Relaxed structures from a DFT study of F on C's site at the Si core of the basal 30° Shockley partial in SiC (P63mc)

They can include metastable forms and reference structures, such as a clean host or a free molecule. Learned potentials proposed many of the starting structures, and made any amorphous part.

The defect in the perfect supercell (C447FSi448, net moment 1 μB), relaxed in r2SCAN:
896
Lattice="18.6574 -20.1532 -1.5388 18.6574 20.1532 1.5388 0 0 12.3107" pbc="T T T"
Si 17.95 -17.527 0.016
C 17.778 -15.665 0.023
Si 15.996 -15.094 -0.001
Si 21.334 -15.082 0.027
C 15.991 -13.208 -0.002
C 21.327 -13.201 0.015
Si 14.215 -12.586 -0.003
Si 19.547 -12.577 0.003
Si 24.876 -12.592 0.008
C 14.214 -10.692 -0.001
C 19.547 -10.685 0.002
C 24.876 -10.697 0.005
Si 10.662 -10.076 0
Si 15.991 -10.067 0.001
Si 21.324 -10.067 0.004
Si 26.653 -10.076 0.004
C 10.661 -8.187 0.001
C 15.991 -8.18 0.001
C 21.324 -8.18 0.003
C 26.654 -8.187 0.002
Si 7.108 -7.56 0.001
Si 12.437 -7.554 0.001
Si 23.101 -7.551 0.002
Si 28.43 -7.558 0
Si 17.768 -7.549 0.002
C 7.107 -5.665 0.003
C 12.437 -5.66 0.002
C 17.768 -5.656 0.002
C 23.101 -5.658 0
C 28.431 -5.663 -0.002
Si 5.331 -5.044 0.002
Si 10.66 -5.037 0.003
Si 15.991 -5.034 0.002
Si 21.324 -5.034 0.001
Si 26.655 -5.037 -0.001
Si 31.984 -5.046 -0.002
C 5.328 -3.154 0.005
C 31.985 -3.157 -0.003
C 10.659 -3.149 0.004
C 15.991 -3.146 0.002
C 21.324 -3.146 0
C 26.656 -3.149 -0.002
Si 3.551 -2.528 0.002
Si 8.882 -2.519 0.005
Si 14.213 -2.517 0.003
Si 19.547 -2.516 0.001
Si 24.879 -2.517 -0.001
Si 30.21 -2.519 -0.004
C 35.491 -0.732 -0.016
C 3.546 -0.63 0.008
C 8.88 -0.624 0.008
C 14.213 -0.623 0.004
C 19.547 -0.622 0.001
C 24.88 -0.623 -0.002
C 30.215 -0.624 -0.005
Si 5.323 0 0.01
Si 10.658 0 0.006
Si 15.991 0 0.003
Si 21.325 0.001 0
Si 18.655 -20.146 1.531
C 15.116 -15.737 1.529
C 13.331 -13.225 1.535
C 18.665 -13.2 1.548
C 23.989 -13.22 1.549
Si 16.882 -12.583 1.539
C 11.551 -10.7 1.538
C 16.881 -10.69 1.539
C 22.213 -10.688 1.546
Si 13.327 -10.072 1.539
Si 18.658 -10.066 1.541
Si 23.99 -10.07 1.544
C 7.996 -8.189 1.54
C 13.326 -8.184 1.54
C 18.657 -8.179 1.541
C 23.99 -8.183 1.541
C 29.318 -8.191 1.539
Si 9.773 -7.557 1.54
Si 15.102 -7.551 1.54
Si 25.766 -7.554 1.54
Si 20.435 -7.549 1.541
C 9.772 -5.662 1.541
C 15.102 -5.657 1.541
C 20.434 -5.656 1.54
C 25.766 -5.66 1.538
C 31.095 -5.667 1.537
Si 7.995 -5.039 1.542
Si 13.325 -5.036 1.541
Si 18.657 -5.033 1.54
Si 23.99 -5.035 1.539
Si 29.319 -5.04 1.537
C 7.993 -3.15 1.544
C 29.321 -3.15 1.535
C 13.325 -3.147 1.542
C 18.657 -3.146 1.54
C 23.99 -3.147 1.538
Si 6.216 -2.52 1.544
Si 11.547 -2.518 1.543
Si 16.88 -2.516 1.541
Si 22.213 -2.516 1.539
Si 27.545 -2.518 1.536
Si 32.875 -2.523 1.534
C 0.873 -0.623 1.51
C 6.213 -0.624 1.548
C 11.546 -0.623 1.545
C 16.88 -0.622 1.541
C 22.213 -0.622 1.538
C 27.548 -0.623 1.535
C 32.892 -0.62 1.529
Si 2.663 0.008 1.539
Si 7.991 0 1.547
Si 13.324 0 1.543
Si 18.658 0 1.54
Si 23.991 0.001 1.537
Si 29.326 0.001 1.533
Si 34.679 -0.003 1.52
C 7.991 1.889 1.549
C 13.324 1.888 1.543
C 18.657 1.888 1.54
C 23.991 1.888 1.537
C 29.329 1.889 1.532
C 34.775 1.898 1.485
Si 9.768 2.519 1.546
Si 15.102 2.518 1.542
Si 20.435 2.518 1.538
Si 25.769 2.519 1.535
Si 31.11 2.519 1.527
C 9.77 4.413 1.545
C 15.102 4.412 1.541
C 20.435 4.412 1.538
C 25.768 4.413 1.535
C 31.103 4.415 1.532
Si 7.993 5.039 1.548
Si 13.324 5.035 1.542
Si 18.657 5.034 1.539
Si 23.991 5.036 1.537
Si 29.324 5.037 1.534
C 7.994 6.927 1.545
C 13.325 6.923 1.542
C 18.658 6.922 1.539
C 23.99 6.924 1.538
C 29.322 6.927 1.536
Si 11.548 7.555 1.543
Si 16.88 7.551 1.54
Si 22.213 7.553 1.538
Si 27.545 7.557 1.537
C 11.548 9.449 1.542
C 16.88 9.445 1.539
C 22.213 9.447 1.539
C 27.543 9.452 1.538
Si 13.325 10.07 1.54
Si 18.658 10.066 1.538
Si 23.99 10.071 1.539
C 13.325 11.957 1.538
C 18.658 11.953 1.538
C 23.989 11.959 1.54
Si 15.101 12.583 1.538
Si 20.436 12.582 1.539
C 15.102 14.475 1.536
C 20.436 14.476 1.539
Si 18.657 15.086 1.536
C 18.653 16.977 1.53
Si 16.844 17.556 1.532
C 18.691 -18.261 1.574
Si 20.459 -17.63 1.59
C 20.441 -15.729 1.556
Si 18.669 -15.081 1.559
Si 22.215 -12.58 1.551
C 2.687 1.893 1.597
Si 4.449 2.525 1.566
C 4.444 4.421 1.557
Si 33.819 2.52 3.04
Si 17.78 -17.628 3.083
C 17.776 -15.73 3.081
Si 15.999 -15.112 3.074
Si 21.328 -15.106 3.095
C 15.995 -13.221 3.076
C 21.326 -13.216 3.088
Si 14.218 -12.592 3.075
Si 19.552 -12.576 3.085
Si 24.877 -12.592 3.087
C 14.216 -10.697 3.077
C 19.549 -10.685 3.081
C 24.877 -10.697 3.083
Si 10.662 -10.076 3.077
Si 15.992 -10.07 3.078
Si 21.325 -10.065 3.083
Si 26.654 -10.076 3.082
C 10.661 -8.187 3.078
C 15.991 -8.181 3.079
C 21.324 -8.179 3.081
C 26.654 -8.187 3.079
Si 7.108 -7.559 3.079
Si 12.437 -7.554 3.079
Si 23.101 -7.551 3.08
Si 28.43 -7.558 3.078
Si 17.768 -7.549 3.079
C 7.106 -5.663 3.08
C 12.437 -5.66 3.08
C 17.768 -5.656 3.079
C 23.101 -5.658 3.078
C 28.431 -5.663 3.076
Si 5.33 -5.041 3.08
Si 10.66 -5.037 3.08
Si 15.991 -5.034 3.079
Si 21.323 -5.034 3.079
Si 26.654 -5.037 3.077
Si 31.983 -5.044 3.075
C 5.328 -3.151 3.082
C 31.986 -3.153 3.072
C 10.659 -3.149 3.082
C 15.991 -3.146 3.08
C 21.324 -3.146 3.078
C 26.655 -3.149 3.075
Si 3.552 -2.52 3.082
Si 8.881 -2.518 3.083
Si 14.213 -2.517 3.081
Si 19.546 -2.516 3.079
Si 24.879 -2.517 3.076
Si 30.211 -2.518 3.073
C 3.544 -0.624 3.081
C 8.88 -0.623 3.086
C 14.213 -0.623 3.082
C 19.547 -0.622 3.079
C 24.88 -0.623 3.076
C 30.218 -0.623 3.07
C 35.545 -0.631 3.067
Si 5.326 0.002 3.087
Si 10.658 0 3.084
Si 15.991 0 3.08
Si 21.324 0.001 3.077
Si 26.658 0.001 3.074
Si 31.999 0.002 3.066
C 5.338 1.891 3.101
C 10.657 1.888 3.085
C 15.99 1.888 3.08
C 21.324 1.888 3.077
C 26.659 1.889 3.072
C 32.022 1.89 3.053
Si 7.11 2.521 3.093
Si 12.435 2.518 3.083
Si 17.768 2.518 3.079
Si 23.102 2.519 3.075
Si 28.437 2.519 3.069
C 7.108 4.416 3.089
C 12.436 4.412 3.082
C 17.768 4.412 3.079
C 23.101 4.413 3.076
C 28.435 4.414 3.072
Si 5.333 5.044 3.093
Si 10.659 5.036 3.084
Si 15.991 5.034 3.08
Si 21.324 5.035 3.077
Si 26.657 5.037 3.074
Si 31.993 5.037 3.07
C 10.659 6.925 3.083
C 15.991 6.922 3.079
C 21.324 6.923 3.077
C 26.656 6.925 3.075
Si 8.883 7.558 3.084
Si 14.214 7.552 3.08
Si 19.547 7.551 3.078
Si 24.879 7.555 3.077
Si 30.211 7.558 3.075
C 14.214 9.446 3.079
C 19.547 9.445 3.078
C 24.878 9.449 3.078
C 8.883 9.452 3.082
Si 10.66 10.074 3.08
Si 15.991 10.067 3.078
Si 21.324 10.069 3.078
Si 26.655 10.075 3.078
C 15.991 11.955 3.077
C 21.324 11.957 3.078
Si 12.438 12.591 3.077
Si 17.768 12.581 3.077
Si 23.1 12.59 3.078
C 17.767 14.474 3.077
C 23.1 14.486 3.08
Si 15.986 15.088 3.081
Si 21.323 15.103 3.078
C 15.984 16.969 3.084
C 21.322 16.995 3.079
Si 19.547 17.606 3.078
C 18.658 -18.263 4.613
Si 20.432 -17.631 4.645
C 15.107 -15.74 4.608
C 20.436 -15.733 4.63
Si 18.662 -15.103 4.618
C 13.329 -13.225 4.613
C 18.662 -13.213 4.617
C 23.989 -13.223 4.626
Si 16.883 -12.588 4.615
Si 22.213 -12.588 4.626
C 11.551 -10.699 4.616
C 16.882 -10.693 4.616
C 22.212 -10.693 4.622
Si 13.327 -10.074 4.615
Si 18.658 -10.066 4.618
Si 23.989 -10.072 4.622
C 7.996 -8.189 4.617
C 13.326 -8.185 4.617
C 18.657 -8.179 4.618
C 23.989 -8.184 4.619
C 29.318 -8.19 4.617
Si 9.772 -7.557 4.617
Si 15.102 -7.552 4.617
Si 25.766 -7.555 4.618
Si 20.434 -7.549 4.619
C 9.771 -5.662 4.619
C 15.102 -5.658 4.618
C 20.434 -5.656 4.618
C 25.766 -5.66 4.616
C 31.094 -5.667 4.613
Si 7.995 -5.039 4.619
Si 13.325 -5.036 4.619
Si 18.657 -5.033 4.618
Si 23.989 -5.035 4.617
Si 29.319 -5.039 4.614
C 29.32 -3.151 4.612
C 7.993 -3.15 4.621
C 13.324 -3.147 4.62
C 18.657 -3.146 4.618
C 23.99 -3.147 4.615
Si 6.216 -2.519 4.622
Si 11.547 -2.518 4.621
Si 16.88 -2.516 4.619
Si 22.213 -2.516 4.616
Si 27.544 -2.518 4.613
Si 32.874 -2.522 4.611
C 0.89 -0.627 4.604
C 6.213 -0.624 4.626
C 11.546 -0.623 4.623
C 16.88 -0.622 4.619
C 22.213 -0.622 4.616
C 27.547 -0.623 4.611
C 32.879 -0.626 4.607
Si 2.666 0.001 4.627
Si 7.992 0.001 4.626
Si 13.323 0 4.621
Si 18.658 0 4.618
Si 23.991 0.001 4.614
Si 29.326 0 4.608
Si 34.655 -0.001 4.606
C 7.995 1.889 4.631
C 13.323 1.888 4.622
C 18.658 1.888 4.618
C 23.991 1.888 4.614
C 29.331 1.889 4.603
C 34.665 1.888 4.597
Si 4.45 2.522 4.642
Si 9.771 2.519 4.626
Si 15.101 2.518 4.62
Si 20.435 2.518 4.616
Si 25.768 2.519 4.611
Si 31.113 2.52 4.597
C 4.445 4.418 4.631
C 9.771 4.413 4.624
C 15.102 4.412 4.619
C 20.435 4.412 4.616
C 25.768 4.413 4.612
C 31.102 4.414 4.607
Si 7.995 5.039 4.627
Si 13.324 5.035 4.621
Si 18.657 5.034 4.617
Si 23.991 5.036 4.614
Si 29.324 5.037 4.61
C 7.996 6.928 4.624
C 13.325 6.923 4.62
C 18.658 6.922 4.617
C 23.99 6.924 4.615
C 29.322 6.926 4.613
Si 11.548 7.555 4.621
Si 16.88 7.551 4.618
Si 22.213 7.553 4.616
Si 27.545 7.557 4.614
C 11.548 9.449 4.619
C 16.881 9.445 4.617
C 22.213 9.447 4.616
C 27.543 9.452 4.616
Si 13.325 10.07 4.618
Si 18.658 10.067 4.617
Si 23.989 10.072 4.616
C 13.325 11.957 4.616
C 18.658 11.955 4.616
C 23.989 11.962 4.617
Si 15.101 12.584 4.617
Si 20.435 12.587 4.617
C 15.1 14.475 4.618
C 20.434 14.483 4.617
Si 18.657 15.101 4.614
C 18.657 16.993 4.613
Si 16.88 17.624 4.61
C 2.68 1.89 4.657
Si 17.749 -17.627 6.147
C 17.774 -15.728 6.15
C 31.984 -3.155 6.148
Si 30.208 -2.52 6.15
C 30.21 -0.626 6.148
C 35.541 -0.633 6.144
Si -0.001 0.002 6.146
Si 31.987 -0.001 6.146
C 26.658 1.888 6.148
C 31.984 1.888 6.139
Si 28.436 2.519 6.144
Si 33.761 2.514 6.132
C 28.434 4.414 6.148
Si 31.988 5.038 6.148
C 15.992 16.995 6.149
Si 15.993 -15.111 6.151
Si 21.321 -15.111 6.169
C 15.993 -13.22 6.153
C 21.323 -13.219 6.163
Si 14.215 -12.591 6.152
Si 19.549 -12.58 6.155
Si 24.876 -12.593 6.164
C 14.215 -10.695 6.154
C 19.548 -10.688 6.156
C 24.877 -10.698 6.161
Si 10.661 -10.075 6.154
Si 15.992 -10.069 6.154
Si 21.324 -10.067 6.159
Si 26.653 -10.076 6.159
C 10.661 -8.187 6.155
C 15.991 -8.181 6.156
C 21.323 -8.18 6.157
C 26.653 -8.187 6.157
Si 7.108 -7.559 6.156
Si 12.437 -7.554 6.156
Si 23.101 -7.552 6.157
Si 28.43 -7.558 6.155
Si 17.768 -7.549 6.157
C 7.107 -5.664 6.158
C 12.437 -5.66 6.157
C 17.768 -5.656 6.157
C 23.101 -5.658 6.156
C 28.43 -5.663 6.153
Si 5.33 -5.041 6.158
Si 10.659 -5.037 6.158
Si 15.991 -5.034 6.157
Si 21.324 -5.034 6.156
Si 26.654 -5.037 6.154
Si 31.983 -5.044 6.151
C 5.329 -3.152 6.16
C 10.658 -3.149 6.159
C 15.991 -3.146 6.157
C 21.324 -3.146 6.156
C 26.655 -3.149 6.152
Si 3.553 -2.521 6.16
Si 8.881 -2.518 6.161
Si 14.213 -2.517 6.158
Si 19.547 -2.516 6.156
Si 24.879 -2.517 6.154
C 3.551 -0.626 6.167
C 8.878 -0.623 6.165
C 14.213 -0.623 6.16
C 19.547 -0.622 6.156
C 24.88 -0.623 6.153
Si 5.327 0.001 6.168
Si 10.656 0 6.163
Si 15.991 0 6.158
Si 21.325 0.001 6.155
Si 26.657 0 6.15
C 5.332 1.889 6.179
C 10.656 1.888 6.166
C 15.991 1.888 6.158
C 21.325 1.888 6.155
Si 7.106 2.52 6.171
Si 12.434 2.518 6.162
Si 17.768 2.518 6.157
Si 23.103 2.518 6.153
C 7.106 4.415 6.166
C 12.435 4.412 6.16
C 17.768 4.412 6.156
C 23.102 4.412 6.153
Si 5.331 5.041 6.17
Si 10.659 5.036 6.163
Si 15.991 5.034 6.157
Si 21.324 5.035 6.154
Si 26.657 5.037 6.151
C 10.66 6.925 6.161
C 15.991 6.922 6.157
C 21.324 6.923 6.155
C 26.656 6.926 6.153
Si 8.883 7.557 6.162
Si 14.214 7.553 6.158
Si 19.547 7.551 6.155
Si 24.879 7.555 6.154
Si 30.209 7.558 6.153
C 14.214 9.447 6.157
C 19.547 9.445 6.155
C 24.878 9.45 6.155
C 8.884 9.452 6.16
Si 10.66 10.074 6.158
Si 15.992 10.068 6.156
Si 21.324 10.07 6.155
Si 26.654 10.075 6.155
C 15.992 11.955 6.155
C 21.324 11.959 6.155
Si 12.437 12.592 6.154
Si 17.768 12.585 6.153
Si 23.1 12.592 6.156
C 17.768 14.48 6.151
C 23.099 14.487 6.157
Si 15.99 15.105 6.152
Si 21.323 15.109 6.157
C 21.322 16.999 6.157
Si 19.546 17.63 6.152
C 18.678 -18.306 7.642
Si 20.417 -17.634 7.732
C 15.096 -15.73 7.687
C 20.428 -15.732 7.711
Si 18.663 -15.083 7.682
C 13.325 -13.219 7.691
C 18.66 -13.204 7.693
C 23.986 -13.224 7.703
Si 16.879 -12.582 7.69
Si 22.212 -12.584 7.699
C 11.549 -10.697 7.693
C 16.88 -10.69 7.693
C 22.212 -10.691 7.697
Si 13.325 -10.072 7.693
Si 18.658 -10.065 7.695
Si 23.989 -10.071 7.698
C 7.996 -8.189 7.695
C 13.326 -8.183 7.694
C 18.657 -8.178 7.695
C 23.989 -8.183 7.697
C 29.317 -8.191 7.694
Si 9.773 -7.557 7.695
Si 15.102 -7.551 7.695
Si 25.766 -7.555 7.696
Si 20.434 -7.549 7.696
C 9.772 -5.662 7.696
C 15.102 -5.657 7.696
C 20.434 -5.656 7.695
C 25.766 -5.66 7.694
C 31.094 -5.669 7.689
Si 7.995 -5.039 7.697
Si 13.325 -5.036 7.696
Si 18.657 -5.033 7.695
Si 23.99 -5.035 7.694
Si 29.318 -5.041 7.691
C 29.319 -3.152 7.689
C 7.993 -3.15 7.699
C 13.324 -3.147 7.697
C 18.657 -3.146 7.695
C 23.99 -3.147 7.693
Si 6.216 -2.519 7.701
Si 11.547 -2.518 7.698
Si 16.88 -2.516 7.696
Si 22.213 -2.516 7.694
Si 27.543 -2.519 7.69
Si 32.87 -2.526 7.687
C 0.887 -0.641 7.678
C 6.211 -0.623 7.709
C 11.546 -0.624 7.701
C 16.88 -0.622 7.697
C 22.214 -0.622 7.694
C 27.543 -0.625 7.689
C 32.87 -0.633 7.685
Si 2.659 0.001 7.706
Si 7.989 0 7.706
Si 13.324 0 7.699
Si 18.658 0 7.695
Si 23.992 0 7.692
Si 29.32 -0.001 7.687
Si 34.645 -0.008 7.677
C 2.66 1.891 7.728
C 7.985 1.889 7.713
C 13.324 1.888 7.7
C 18.658 1.888 7.695
C 23.992 1.888 7.691
C 29.317 1.888 7.683
C 34.636 1.872 7.66
Si 4.433 2.52 7.716
Si 9.765 2.519 7.706
Si 15.102 2.518 7.697
Si 20.436 2.518 7.694
Si 25.771 2.519 7.689
Si 31.093 2.519 7.679
C 4.439 4.416 7.708
C 9.769 4.413 7.702
C 15.102 4.412 7.697
C 20.435 4.412 7.694
C 25.769 4.413 7.69
C 31.096 4.416 7.685
Si 7.992 5.037 7.705
Si 13.324 5.035 7.698
Si 18.658 5.034 7.695
Si 23.991 5.035 7.692
Si 29.321 5.038 7.688
C 7.995 6.926 7.702
C 13.325 6.923 7.697
C 18.658 6.922 7.694
C 23.99 6.924 7.693
C 29.32 6.928 7.691
Si 11.548 7.555 7.699
Si 16.881 7.551 7.695
Si 22.213 7.553 7.693
Si 27.544 7.557 7.692
C 11.549 9.449 7.697
C 16.881 9.445 7.694
C 22.213 9.447 7.693
C 27.543 9.452 7.693
Si 13.326 10.071 7.695
Si 18.658 10.067 7.693
Si 23.99 10.072 7.694
C 13.325 11.959 7.693
C 18.658 11.955 7.691
C 23.989 11.961 7.694
Si 15.102 12.587 7.692
Si 20.435 12.588 7.694
C 15.102 14.482 7.689
C 20.434 14.483 7.694
Si 18.656 15.103 7.689
C 18.656 16.991 7.685
Si 16.881 17.627 7.686
Si 17.509 -17.48 8.784
C 17.768 -15.707 9.233
Si 15.977 -15.085 9.226
Si 21.324 -15.093 9.244
C 15.989 -13.205 9.231
C 21.323 -13.207 9.236
Si 14.21 -12.584 9.23
Si 19.547 -12.575 9.234
Si 24.875 -12.593 9.24
C 14.213 -10.691 9.232
C 19.547 -10.684 9.234
C 24.876 -10.698 9.238
Si 10.661 -10.075 9.232
Si 15.991 -10.067 9.232
Si 21.324 -10.066 9.236
Si 26.653 -10.076 9.237
C 10.661 -8.187 9.234
C 15.991 -8.18 9.233
C 21.324 -8.179 9.235
C 26.653 -8.187 9.235
Si 7.108 -7.56 9.234
Si 12.437 -7.554 9.234
Si 23.101 -7.551 9.235
Si 28.43 -7.558 9.233
Si 17.768 -7.549 9.234
C 7.107 -5.664 9.235
C 12.437 -5.659 9.235
C 17.768 -5.656 9.234
C 23.101 -5.658 9.233
C 28.431 -5.663 9.231
Si 5.331 -5.043 9.235
Si 10.66 -5.037 9.236
Si 15.991 -5.034 9.235
Si 21.324 -5.034 9.234
Si 26.655 -5.037 9.232
Si 31.981 -5.048 9.227
C 5.328 -3.152 9.238
C 31.98 -3.161 9.224
C 10.659 -3.149 9.237
C 15.991 -3.146 9.235
C 21.324 -3.146 9.233
C 26.655 -3.149 9.231
Si 3.552 -2.523 9.238
Si 8.881 -2.519 9.239
Si 14.213 -2.517 9.236
Si 19.547 -2.516 9.234
Si 24.879 -2.517 9.232
Si 30.206 -2.522 9.227
C 8.88 -0.624 9.242
C 14.213 -0.623 9.237
C 19.547 -0.622 9.234
C 24.88 -0.623 9.231
C 30.206 -0.627 9.225
C 35.535 -0.643 9.222
Si 5.318 0.002 9.249
Si 10.657 -0.001 9.24
Si 15.991 0 9.236
Si 21.325 0.001 9.233
Si 26.658 0 9.23
Si 31.981 0 9.22
C 10.657 1.888 9.242
C 15.991 1.888 9.236
C 21.325 1.888 9.232
C 26.658 1.888 9.229
C 31.974 1.888 9.212
Si 12.434 2.518 9.239
Si 17.768 2.518 9.234
Si 23.103 2.518 9.231
Si 28.437 2.518 9.227
Si 33.76 2.524 9.2
C 7.101 4.414 9.245
C 12.435 4.412 9.238
C 17.768 4.412 9.234
C 23.102 4.412 9.231
C 28.435 4.414 9.228
Si 5.325 5.038 9.247
Si 10.658 5.036 9.24
Si 15.991 5.034 9.235
Si 21.325 5.035 9.232
Si 26.658 5.036 9.23
Si 31.98 5.045 9.225
C 10.659 6.925 9.238
C 15.991 6.922 9.234
C 21.324 6.923 9.232
C 26.656 6.925 9.231
Si 8.883 7.557 9.24
Si 14.214 7.552 9.236
Si 19.547 7.551 9.233
Si 24.879 7.555 9.231
Si 30.206 7.561 9.23
C 14.214 9.446 9.234
C 19.547 9.445 9.232
C 24.878 9.449 9.232
C 8.883 9.452 9.237
Si 10.66 10.074 9.236
Si 15.991 10.066 9.232
Si 21.324 10.069 9.232
Si 26.654 10.075 9.232
C 15.991 11.953 9.23
C 21.324 11.957 9.232
Si 12.437 12.59 9.231
Si 17.767 12.581 9.229
Si 23.101 12.59 9.233
C 17.765 14.473 9.224
C 23.1 14.486 9.235
Si 15.99 15.102 9.226
Si 21.323 15.106 9.234
C 15.99 16.991 9.224
C 21.323 16.996 9.236
Si 19.545 17.619 9.221
C 3.541 -0.62 9.252
C 5.299 1.89 9.268
Si 7.088 2.52 9.254
F 18.386 -18.899 10.31
C 0.902 -0.731 10.725
C 15.116 -15.734 10.767
C 20.452 -15.664 10.796
Si 18.665 -15.086 10.785
C 13.329 -13.223 10.769
C 18.655 -13.2 10.769
C 23.986 -13.222 10.78
Si 16.879 -12.576 10.771
Si 22.212 -12.583 10.779
C 11.55 -10.699 10.771
C 16.88 -10.685 10.772
C 22.212 -10.69 10.776
Si 13.326 -10.07 10.771
Si 18.657 -10.064 10.773
Si 23.989 -10.071 10.776
C 7.996 -8.189 10.773
C 13.326 -8.183 10.773
C 18.657 -8.177 10.773
C 23.989 -8.183 10.774
C 29.318 -8.191 10.772
Si 9.773 -7.557 10.773
Si 15.103 -7.551 10.773
Si 25.766 -7.555 10.773
Si 20.435 -7.549 10.774
C 9.772 -5.662 10.774
C 15.102 -5.657 10.773
C 20.435 -5.656 10.773
C 25.766 -5.66 10.771
C 31.096 -5.668 10.769
Si 7.995 -5.039 10.775
Si 13.325 -5.036 10.774
Si 18.657 -5.033 10.773
Si 23.99 -5.035 10.772
Si 29.319 -5.04 10.77
C 7.993 -3.15 10.777
C 29.321 -3.152 10.768
C 13.325 -3.148 10.775
C 18.657 -3.146 10.773
C 23.99 -3.147 10.771
Si 6.216 -2.52 10.777
Si 11.547 -2.518 10.776
Si 16.88 -2.516 10.774
Si 22.213 -2.516 10.772
Si 27.544 -2.518 10.769
Si 32.863 -2.534 10.761
C 6.213 -0.625 10.783
C 11.547 -0.624 10.778
C 16.88 -0.622 10.774
C 22.214 -0.622 10.772
C 27.546 -0.624 10.769
C 32.862 -0.64 10.757
Si 2.639 -0.003 10.795
Si 7.99 -0.001 10.781
Si 13.324 0 10.776
Si 18.658 0 10.773
Si 23.991 0 10.77
Si 29.324 0 10.766
Si 34.633 -0.035 10.757
C 34.589 1.847 10.753
C 7.987 1.888 10.785
C 13.324 1.888 10.777
C 18.658 1.888 10.773
C 23.992 1.888 10.77
C 29.327 1.888 10.767
Si 4.388 2.521 10.817
Si 9.766 2.519 10.78
Si 15.102 2.518 10.775
Si 20.436 2.518 10.771
Si 25.77 2.519 10.768
Si 31.108 2.519 10.762
C 4.431 4.416 10.788
C 9.768 4.413 10.779
C 15.102 4.412 10.774
C 20.435 4.412 10.771
C 25.768 4.413 10.769
C 31.101 4.416 10.767
Si 7.991 5.038 10.781
Si 13.324 5.035 10.776
Si 18.658 5.034 10.772
Si 23.991 5.036 10.77
Si 29.323 5.037 10.768
C 7.994 6.927 10.779
C 13.325 6.923 10.775
C 18.658 6.922 10.772
C 23.99 6.924 10.771
C 29.321 6.927 10.769
Si 11.548 7.555 10.776
Si 16.88 7.551 10.773
Si 22.213 7.553 10.771
Si 27.544 7.557 10.77
C 11.548 9.449 10.774
C 16.88 9.444 10.772
C 22.213 9.447 10.771
C 27.543 9.452 10.771
Si 13.325 10.07 10.773
Si 18.658 10.066 10.771
Si 23.99 10.071 10.771
C 13.324 11.957 10.771
C 18.657 11.954 10.769
C 23.99 11.959 10.771
Si 15.101 12.582 10.767
Si 20.435 12.583 10.77
C 15.099 14.473 10.762
C 20.435 14.476 10.77
Si 18.654 15.086 10.761
C 18.651 16.966 10.751
Si 16.877 17.612 10.763
Si 18.658 20.119 10.752
Si 20.363 -17.526 10.945
C 2.564 1.898 10.865
Si 26.658 0 12.308
Si 31.994 0 12.302
C 5.317 1.889 12.331
C 10.657 1.888 12.318
C 15.991 1.888 12.313
C 21.324 1.888 12.31
C 26.659 1.889 12.307
C 32.005 1.89 12.306
Si 7.098 2.52 12.322
Si 12.435 2.518 12.316
Si 17.768 2.518 12.312
Si 23.102 2.519 12.309
Si 28.438 2.519 12.305
Si 33.794 2.519 12.302
C 7.102 4.415 12.32
C 12.435 4.412 12.315
C 17.768 4.412 12.311
C 23.102 4.413 12.309
C 28.434 4.414 12.306
Si 5.326 5.042 12.324
Si 10.658 5.036 12.317
Si 15.991 5.034 12.313
Si 21.324 5.035 12.31
Si 26.657 5.037 12.307
Si 31.991 5.039 12.305
C 10.659 6.925 12.315
C 15.991 6.922 12.312
C 21.324 6.923 12.31
C 26.656 6.926 12.309
Si 8.883 7.558 12.317
Si 14.214 7.552 12.313
Si 19.547 7.551 12.311
Si 24.879 7.555 12.309
Si 30.209 7.559 12.308
C 14.213 9.446 12.312
C 19.547 9.445 12.31
C 24.878 9.449 12.31
C 8.883 9.452 12.315
Si 10.66 10.074 12.313
Si 15.991 10.066 12.31
Si 21.324 10.068 12.31
Si 26.655 10.075 12.31
C 15.99 11.954 12.309
C 21.324 11.956 12.31
Si 12.437 12.59 12.31
Si 17.768 12.579 12.308
Si 23.103 12.586 12.311
C 17.767 14.472 12.306
C 23.105 14.477 12.312
Si 15.985 15.086 12.3
Si 21.331 15.089 12.31
C 15.979 16.966 12.292
C 21.335 16.97 12.311
Si 19.56 17.557 12.276
Si 18.615 19.826 13.775
